Relaxed surfaces of Ba3ZnIn (Cmcm)

Miller indices refer to the conventional cell with roughly a = 6.0 Å, b = 23.4 Å, c = 6.0 Å. A slab's termination, or an adsorbate's site, needn't be the most stable one. Unless it was free, the lattice is the bulk crystal's, which may come from another functional.

A (010) slab with OH added as an adsorbate (6 Ba, 1 H, 2 In, 1 O and 2 Zn atoms), relaxed in RPBE with the first 6 atoms held:
12
Lattice="5.9378 0 0 0 5.9422 0 0 0 23.9658" pbc="T T F"
Ba 4.453 0 6.568
Ba 1.484 2.971 6.568
In 1.484 0 8.511
Zn 4.453 2.971 8.461
Ba 4.453 0 10.733
Ba 1.484 2.971 10.733
Zn 1.472 5.92 12.615
In 4.467 2.997 13.027
Ba 4.381 0.044 15.05
Ba 1.515 2.909 15.051
O 1.872 0.403 15.997
H 1.798 0.328 16.966

A (010) slab with OH added as an adsorbate (6 Ba, 1 H, 2 In, 1 O and 2 Zn atoms), relaxed in RPBE with the first 6 atoms held:
12
Lattice="5.9378 0 0 0 5.9422 0 0 0 23.9658" pbc="T T F"
Ba 4.453 0 6.568
Ba 1.484 2.971 6.568
In 1.484 0 8.511
Zn 4.453 2.971 8.461
Ba 4.453 0 10.733
Ba 1.484 2.971 10.733
Zn 1.484 5.915 12.599
In 4.453 3.001 13.036
Ba 4.453 0.04 15.057
Ba 1.484 2.909 15.05
O 1.484 0.312 15.898
H 1.484 0.249 16.873

A (010) slab with OH added as an adsorbate (6 Ba, 1 H, 2 In, 1 O and 2 Zn atoms), relaxed in RPBE with the first 6 atoms held:
12
Lattice="5.9378 0 0 0 5.9422 0 0 0 23.9658" pbc="T T F"
Ba 4.453 0 6.568
Ba 1.484 2.971 6.568
In 1.484 0 8.511
Zn 4.453 2.971 8.461
Ba 4.453 0 10.733
Ba 1.484 2.971 10.733
Zn 1.484 0 12.595
In 4.453 2.971 13.042
Ba 4.453 0 15.059
Ba 1.484 2.971 15.059
O 1.484 0 15.85
H 1.484 0 16.827

A (010) slab with OH added as an adsorbate (6 Ba, 1 H, 2 In, 1 O and 2 Zn atoms), relaxed in RPBE with the first 6 atoms held:
12
Lattice="5.9378 0 0 0 5.9422 0 0 0 23.9658" pbc="T T F"
Ba 4.453 0 6.568
Ba 1.484 2.971 6.568
In 1.484 0 8.511
Zn 4.453 2.971 8.461
Ba 4.453 0 10.733
Ba 1.484 2.971 10.733
In 4.441 2.971 12.746
Zn 1.568 0 13.061
Ba 4.547 0 15.106
Ba 1.435 2.971 15.069
O 4.97 2.971 16.152
H 4.907 2.971 17.127

A (010) slab (6 Ba, 2 In and 2 Zn atoms), relaxed in RPBE with the first 6 atoms held:
10
Lattice="5.9378 0 0 0 5.9422 0 0 0 23.9658" pbc="T T F"
Ba 4.453 0 6.568
Ba 1.484 2.971 6.568
In 1.484 0 8.511
Zn 4.453 2.971 8.461
Ba 4.453 0 10.733
Ba 1.484 2.971 10.733
In 4.454 2.973 12.964
Zn 1.481 5.936 13.043
Ba 4.457 0 14.893
Ba 1.485 2.971 14.893

A (010) slab (6 Ba, 2 In and 2 Zn atoms), relaxed in r2SCAN+rVV10:
10
Lattice="5.9378 0 0 0 5.9422 0 0 0 23.8229" pbc="T T F"
Ba 4.453 0 7.93
Ba 1.484 2.971 7.931
Zn 4.453 2.971 9.737
In 1.484 0 9.79
Ba 4.453 0 11.912
Ba 1.484 2.971 11.911
In 4.453 2.971 14.033
Zn 1.484 0 14.086
Ba 4.453 0 15.892
Ba 1.484 2.971 15.893

A (151) slab (24 Ba, 8 In and 8 Zn atoms), relaxed in r2SCAN+rVV10 with the first 20 atoms held:
40
Lattice="8.4005 0 0 -2.1079 15.6948 0 0 0 26.1137" pbc="T T F"
Ba 3.154 3.763 11.022
Ba 7.354 3.803 11.058
Zn 1.055 0.979 11.341
In 5.256 0.968 11.332
Ba 1.049 13.718 11.506
Ba 5.25 13.695 11.486
Zn -1.049 10.74 11.651
In 3.151 10.75 11.66
Ba 1.052 7.915 11.934
Ba 5.253 7.956 11.97
Ba 7.357 0.953 14.143
Ba 3.157 0.993 14.18
In -1.049 13.853 14.453
Zn 3.151 13.863 14.463
Ba 1.052 10.885 14.607
Ba 5.253 10.908 14.628
In -1.046 7.94 14.782
Zn 3.154 7.93 14.773
Ba 1.055 5.145 15.092
Ba 5.256 5.105 15.056
Ba 7.314 6.291 7.707
Ba 3.167 6.353 7.845
In 1.047 3.717 8.29
Ba 3.135 0.773 8.355
Ba 7.374 0.788 8.38
Zn 5.259 3.717 8.525
In -1.053 13.589 8.654
Ba 1.043 10.791 8.766
Ba 5.265 10.78 8.76
Zn 3.15 13.62 8.91
Zn -1.048 10.983 17.203
Ba 1.059 13.812 17.348
Ba 5.237 13.823 17.354
In 3.154 11.014 17.46
Zn 7.351 5.192 17.588
Ba 5.236 8.12 17.733
In 3.163 5.191 17.823
Ba 1.075 8.135 17.759
Ba 1.042 2.556 18.269
Ba 5.296 2.617 18.406

A (001) slab (12 Ba, 4 In and 4 Zn atoms), relaxed in r2SCAN+rVV10:
20
Lattice="5.9422 0 0 2.9711 11.6647 0 0 0 24.7068" pbc="T T F"
Ba 2.975 1.829 7.814
Ba 2.974 5.838 7.828
Ba 2.97 9.908 7.855
In 5.946 3.734 8.041
Zn 5.945 7.931 8.266
Zn 2.973 3.704 10.624
In 2.969 7.952 10.668
Ba 5.945 1.799 10.924
Ba 5.942 5.789 10.995
Ba 5.939 9.829 10.985
Ba 2.974 1.836 13.721
Ba 2.971 5.876 13.712
Ba 2.969 9.866 13.782
In 5.944 3.713 14.039
Zn 5.941 7.96 14.082
Zn 2.968 3.734 16.441
In 2.968 7.931 16.666
Ba 5.943 1.757 16.851
Ba 5.939 5.826 16.878
Ba 5.938 9.836 16.893

A (261) slab (30 Ba, 10 In and 10 Zn atoms), relaxed in r2SCAN+rVV10 with the first 20 atoms held:
50
Lattice="13.2794 0 0 -3.9885 14.1282 0 0 0 25.8491" pbc="T T F"
Ba 7.971 7.761 11.21
In -2.653 10.099 11.199
Ba 9.301 3.21 11.318
Ba 0.002 12.56 11.271
Zn 6.646 0.929 11.368
Ba -1.324 7.057 12.337
Zn 1.331 9.338 12.288
Ba 0.006 2.506 12.446
Ba 3.987 11.835 12.385
In 10.63 0.167 12.457
Ba 2.661 6.262 13.403
In 5.316 8.6 13.392
Ba 3.99 1.711 13.512
Ba 7.971 11.061 13.464
Zn -2.653 13.558 13.562
Ba 6.646 5.557 14.531
Zn 9.301 7.839 14.481
Ba 7.975 1.007 14.639
Ba -1.324 10.336 14.579
In 1.331 12.796 14.651
Ba 5.14 0.566 7.945
Ba 10.289 5.301 7.931
Ba 9.137 10.14 7.986
In 7.852 2.923 8.268
Zn -1.376 12.204 8.332
Ba 1.234 4.408 8.849
Ba -0.004 9.182 8.964
In 2.508 11.631 9.095
Ba 5.301 13.909 9.056
Zn 11.741 2.491 9.383
Ba 4.07 8.655 9.974
In 2.734 1.689 10.25
Ba 9.36 13.447 10.245
Zn 6.793 10.934 10.321
Ba 5.345 4.023 10.362
Ba 10.602 4.745 15.487
Zn 5.165 11.961 15.528
In -0.068 7.079 15.6
Ba 2.598 9.448 15.604
Ba 11.876 0.113 15.875
Zn 4.206 6.277 16.466
Ba 6.657 8.987 16.793
In 9.449 11.265 16.754
Ba -1.317 13.713 16.885
Ba 1.433 4.36 17.001
Zn 0.054 10.692 17.517
In 8.094 5.845 17.581
Ba 5.657 3.466 17.918
Ba 10.806 8.202 17.904
Ba 2.82 12.756 17.863

A (152) slab (30 Ba, 10 In and 10 Zn atoms), relaxed in r2SCAN+rVV10 with the first 20 atoms held:
50
Lattice="13.2853 0 0 -0.0039 13.422 0 0 0 26.888" pbc="T T F"
Ba 12.614 7.495 11.389
Zn 9.956 9.812 11.598
Ba 7.298 12.281 11.72
In 4.644 1.344 11.834
Ba 1.987 3.625 12.064
Ba 3.313 8.199 12.516
In 0.656 10.481 12.745
Ba 11.283 12.965 12.859
Zn 8.629 2.013 12.982
Ba 5.971 4.33 13.191
Ba 7.298 8.809 13.697
Zn 4.64 11.126 13.906
Ba 1.987 0.173 14.029
In 12.614 2.657 14.143
Ba 9.956 4.939 14.372
Ba 11.283 9.513 14.824
In 8.625 11.795 15.054
Ba 5.971 0.857 15.168
Zn 3.313 3.326 15.29
Ba 0.656 5.644 15.499
Ba 0.353 5.98 7.677
Ba 8.426 10.492 8.181
In 11.175 8.156 8.357
Ba 3.128 1.664 8.631
Zn 5.892 12.909 8.804
Ba 4.477 6.417 8.959
Ba 12.608 11.16 9.404
Zn 1.757 8.466 9.513
In 9.814 13.413 9.615
Ba 7.302 2.382 9.669
Ba 8.668 6.87 10.265
In 6.024 9.142 10.407
Ba 3.374 11.535 10.606
Ba 11.399 2.916 10.723
Zn 0.824 0.565 10.903
Zn 12.446 12.573 15.985
Ba 1.871 10.223 16.165
Ba 9.895 1.603 16.282
In 7.246 3.996 16.481
Ba 4.602 6.269 16.623
Ba 5.967 10.757 17.219
In 3.451 13.147 17.273
Zn 11.513 4.672 17.376
Ba 0.662 1.978 17.484
Ba 8.792 6.721 17.929
Zn 7.378 0.229 18.084
Ba 10.141 11.474 18.257
In 2.095 4.982 18.531
Ba 4.843 2.646 18.707
Ba 12.916 7.159 19.211

A (1 11 2) slab (42 Ba, 14 In and 14 Zn atoms), relaxed in r2SCAN+rVV10 with the first 30 atoms held:
70
Lattice="13.2853 0 0 -2.6657 18.6933 0 0 0 29.4419" pbc="T T F"
Ba 4.64 6.31 12.469
In 5.967 9.586 12.623
Ba 7.294 12.954 12.661
Zn 8.621 16.35 12.665
Ba 12.614 0.89 12.872
Ba 8.625 7.381 13.256
Zn 9.952 10.615 13.463
Ba 11.279 14.011 13.466
In -0.679 17.379 13.504
Ba 3.313 1.962 13.658
Ba -0.675 8.385 14.127
In 0.652 11.661 14.28
Ba 1.979 15.029 14.319
Zn 3.306 18.425 14.322
Ba 7.298 2.965 14.529
Ba 3.31 9.457 14.913
Zn 4.636 12.69 15.12
Ba 5.963 16.086 15.123
In 9.956 0.761 15.162
Ba 11.283 4.037 15.315
Ba 7.294 10.46 15.784
In 8.621 13.736 15.938
Zn 0.656 1.807 15.979
Ba 9.948 17.105 15.976
Ba 1.983 5.041 16.186
Ba 11.279 11.532 16.57
In 4.64 2.836 16.819
Zn -0.679 14.765 16.777
Ba 0.648 18.161 16.781
Ba 5.967 6.112 16.972
Ba -0.771 13.184 7.846
Ba 3.289 14.351 8.66
In 1.964 11.24 8.826
Ba 4.489 8.984 9.342
Ba 7.433 15.255 9.473
Zn 5.706 12.178 9.745
Ba 8.623 10.021 10.079
In 10.105 13.197 10.274
Ba 9.392 4.445 10.448
Zn 7.163 6.999 10.413
Ba -1.955 16.484 10.373
Zn 0.61 14.106 10.822
Ba 0.658 5.707 11.042
In 11.038 7.412 10.974
Ba -0.646 10.697 11.059
Ba 1.984 17.455 11.196
In 4.715 15.318 11.733
Zn 2.187 8.704 11.817
Ba 3.297 12.042 11.99
Ba 5.996 18.547 12
Ba 1.946 12.568 17.442
Ba 7.311 0.38 17.452
Zn 8.421 3.718 17.625
In 3.227 15.797 17.709
Ba 5.958 13.66 18.246
Ba 11.254 1.725 18.383
Ba 9.949 6.715 18.4
In -0.43 5.01 18.468
Zn 7.332 17.009 18.62
Zn 3.445 5.423 19.029
Ba 1.216 7.977 18.994
Ba 9.897 14.631 19.069
In -2.163 17.919 19.168
Ba 1.985 2.401 19.363
Zn 4.901 0.244 19.697
Ba 0.51 15.861 19.969
Ba 6.118 3.438 20.1
In 8.643 1.181 20.616
Ba 4.653 16.764 20.782
Ba 8.713 17.932 21.596

A (152) slab (30 Ba, 10 In and 10 Zn atoms), relaxed in r2SCAN+rVV10 with the first 20 atoms held:
50
Lattice="13.2853 0 0 -0.0039 13.422 0 0 0 26.8341" pbc="T T F"
Ba 0.652 12.14 11.335
In 11.283 1 11.564
Ba 8.625 3.484 11.678
Zn 5.967 5.954 11.801
Ba 3.31 8.271 12.01
Ba 4.636 12.75 12.516
Zn 1.983 1.645 12.725
Ba 12.61 4.115 12.848
In 9.952 6.599 12.962
Ba 7.294 8.881 13.191
Ba 8.625 0.032 13.643
In 5.967 2.314 13.873
Ba 3.31 4.798 13.987
Zn 0.652 7.268 14.109
Ba 11.279 9.585 14.318
Ba 12.61 0.642 14.824
Zn 9.952 2.959 15.034
Ba 7.294 5.429 15.156
In 4.636 7.913 15.27
Ba 1.979 10.195 15.499
Ba 1.389 10.646 7.631
Ba 9.724 1.615 8.282
In 7.266 4.076 8.533
Ba 4.571 6.339 8.562
Zn 12.369 12.88 8.627
Ba 5.928 11.292 8.732
In 3.108 13.079 9.278
Ba 0.647 2.342 9.353
Ba 8.62 6.995 9.671
Zn 11.061 4.506 9.811
Ba 9.935 11.413 10.3
Zn 7.443 0.376 10.504
Ba 4.691 2.68 10.499
In 2.104 5.237 10.718
Ba 12.682 7.487 10.775
Ba 3.237 1.426 16.059
In 0.531 3.676 16.116
Ba 11.228 6.233 16.336
Zn 8.476 8.537 16.331
Ba 5.98 10.922 16.534
Zn 4.858 4.407 17.023
Ba 7.3 1.918 17.163
Ba 1.988 6.571 17.481
In 12.808 9.256 17.556
Ba 9.987 11.043 18.102
Zn 3.546 9.455 18.207
Ba 11.348 2.574 18.272
In 8.653 4.837 18.301
Ba 6.196 7.298 18.553
Ba 1.241 11.689 19.203

A (192) slab (36 Ba, 12 In and 12 Zn atoms), relaxed in r2SCAN+rVV10 with the first 24 atoms held:
60
Lattice="13.2853 0 0 2.65 16.7004 0 0 0 27.9562" pbc="T T F"
Ba 9.956 2.628 11.747
In 9.952 11.639 12.021
In 11.283 5.872 12.225
Ba 11.279 14.884 12.499
Ba 0.656 3.616 12.636
Ba 12.61 9.22 12.598
Zn 13.937 12.599 12.938
Zn 1.983 6.813 13.163
Ba 3.31 10.192 13.503
Ba 15.264 15.796 13.465
Ba 4.64 4.528 13.603
In 4.636 13.54 13.876
In 5.967 7.773 14.081
Ba 3.313 0.084 14.354
Ba 8.625 5.517 14.491
Ba 7.294 11.121 14.453
Zn 8.621 14.5 14.793
Zn 9.952 8.714 15.018
Ba 7.298 0.996 15.32
Ba 11.279 12.092 15.358
Ba 12.61 6.429 15.458
In 12.606 15.44 15.731
In 13.937 9.674 15.936
Ba 11.283 1.985 16.209
Ba 4.531 10.027 7.828
In 7.284 8.045 8.597
Ba 8.6 11.139 8.799
Ba 9.742 5.641 8.912
Ba 1.364 1.037 9.495
Zn 10.977 8.788 9.612
Ba 13.928 6.586 9.732
Ba 12.717 11.851 9.702
Zn 12.427 3.587 9.786
Ba 5.946 2.158 10.282
In 2.133 9.725 10.252
In 3.066 3.902 10.365
Ba 3.352 12.989 10.678
Ba 4.68 7.143 10.751
Zn 5.924 10.574 10.889
Zn 7.465 5.044 11.39
Ba 7.261 13.95 11.575
Ba 8.595 8.362 11.837
Ba 15.294 12.95 16.119
Ba 3.342 7.363 16.382
Zn 3.139 16.269 16.567
Zn 4.68 10.738 17.067
Ba 5.923 14.17 17.205
Ba 7.252 8.323 17.278
In 4.888 0.71 17.591
Ba 2.008 2.454 17.674
In 8.471 11.587 17.704
Zn 8.812 1.026 18.171
Ba 9.961 14.727 18.224
Ba 11.172 9.461 18.254
Zn 12.912 12.525 18.344
Ba 6.59 3.575 18.461
Ba 14.147 15.672 19.045
Ba 2.004 10.174 19.157
In 3.32 13.267 19.36
Ba 6.073 11.286 20.128

A (110) slab (12 Ba, 4 In and 4 Zn atoms), relaxed in r2SCAN+rVV10:
20
Lattice="5.9378 0 0 0 12.0372 0 0 0 26.4179" pbc="T T F"
Ba 1.484 10.185 7.801
In 4.453 8.34 8.553
Ba 1.484 6.342 8.883
Ba 1.484 2.464 9.736
Zn 4.453 4.474 9.824
Ba 4.453 10.981 10.798
Zn 1.484 9.143 11.004
Ba 4.453 7.146 11.933
In 1.484 4.944 12.146
Ba 4.453 3.192 12.935
Ba 1.484 11.779 13.483
In 4.453 10.026 14.272
Ba 1.484 7.824 14.485
Zn 4.453 5.828 15.414
Ba 1.484 3.99 15.619
Zn 1.484 10.496 16.594
Ba 4.453 0.47 16.681
Ba 4.453 8.629 17.535
In 1.484 6.631 17.865
Ba 4.453 4.786 18.617

A (010) slab with Ba2 beyond the crystal's formula (8 Ba, 2 In and 2 Zn atoms), relaxed in r2SCAN+rVV10:
12
Lattice="5.9378 0 0 0 5.9422 0 0 0 27.4954" pbc="T T F"
Ba 4.453 0 7.976
Ba 1.484 2.971 8.008
Zn 1.484 0 9.837
In 4.453 2.971 9.879
Ba 4.453 0 11.829
Ba 1.484 2.971 11.875
Ba 4.453 2.971 15.621
Ba 1.484 0 15.666
In 1.484 2.971 17.616
Zn 4.453 0 17.658
Ba 1.484 0 19.519
Ba 4.453 2.971 19.488

A (010) slab with Ba6Zn2 beyond the crystal's formula (24 Ba, 6 In and 8 Zn atoms), relaxed in r2SCAN+rVV10:
38
Lattice="8.4005 0 0 0.0062 8.4005 0 0 0 35.4876" pbc="T T F"
Ba 3.136 1.034 7.987
Ba 7.367 1.034 7.987
Ba 3.139 5.265 7.985
Ba 7.37 5.265 7.987
In 5.253 3.15 9.732
Zn 1.053 3.151 9.769
Zn 5.255 7.35 9.769
Ba 7.354 1.047 11.901
Ba 3.154 1.052 11.916
Ba 7.352 5.248 11.916
Ba 3.151 5.253 11.9
In 1.053 3.15 14.002
In 5.256 7.35 14.002
Zn 5.252 3.151 14.086
Zn 1.055 7.35 14.108
Ba 3.153 1.052 15.925
Ba 7.348 1.053 15.886
Ba 3.157 5.248 15.891
Ba 7.352 5.248 15.925
Ba 1.05 3.148 19.563
Ba 5.255 3.147 19.602
Ba 1.053 7.353 19.596
Ba 5.258 7.353 19.563
Zn 7.352 1.049 21.402
Zn 3.154 5.25 21.38
In 3.151 1.05 21.486
In 7.354 5.251 21.486
Ba 1.05 3.148 23.572
Ba 5.25 3.153 23.587
Ba 1.058 7.347 23.587
Ba 5.258 7.353 23.572
Zn 3.15 1.05 25.719
Zn 7.355 5.251 25.719
In 7.351 1.05 25.755
Ba 1.067 3.166 27.5
Ba 5.237 3.166 27.5
Ba 1.07 7.335 27.502
Ba 5.24 7.335 27.5

A (010) slab with N added as an adsorbate (6 Ba, 2 In, 1 N and 2 Zn atoms), relaxed in RPBE with the first 6 atoms held:
11
Lattice="5.9378 0 0 0 5.9422 0 0 0 23.9658" pbc="T T F"
Ba 4.453 0 6.568
Ba 1.484 2.971 6.568
In 1.484 0 8.511
Zn 4.453 2.971 8.461
Ba 4.453 0 10.733
Ba 1.484 2.971 10.733
In 4.383 3.042 12.93
Zn 1.733 5.688 13.191
N 1.264 0.224 14.997
Ba 1.552 2.732 15.11
Ba 4.695 5.872 15.108

A (010) slab with N added as an adsorbate (6 Ba, 2 In, 1 N and 2 Zn atoms), relaxed in RPBE with the first 6 atoms held:
11
Lattice="5.9378 0 0 0 5.9422 0 0 0 23.9658" pbc="T T F"
Ba 4.453 0 6.568
Ba 1.484 2.971 6.568
In 1.484 0 8.511
Zn 4.453 2.971 8.461
Ba 4.453 0 10.733
Ba 1.484 2.971 10.733
In 4.453 3.056 12.964
Zn 1.484 5.735 13.175
N 1.484 0.227 15.049
Ba 4.453 5.916 15.091
Ba 1.484 2.761 15.161

A (010) slab with N added as an adsorbate (6 Ba, 2 In, 1 N and 2 Zn atoms), relaxed in RPBE with the first 6 atoms held:
11
Lattice="5.9378 0 0 0 5.9422 0 0 0 23.9658" pbc="T T F"
Ba 4.453 0 6.568
Ba 1.484 2.971 6.568
In 1.484 0 8.511
Zn 4.453 2.971 8.461
Ba 4.453 0 10.733
Ba 1.484 2.971 10.733
Zn 1.536 0.051 12.945
In 4.344 2.86 13.006
N 4.727 3.243 15.088
Ba 1.295 2.908 15.184
Ba 4.393 5.749 15.183
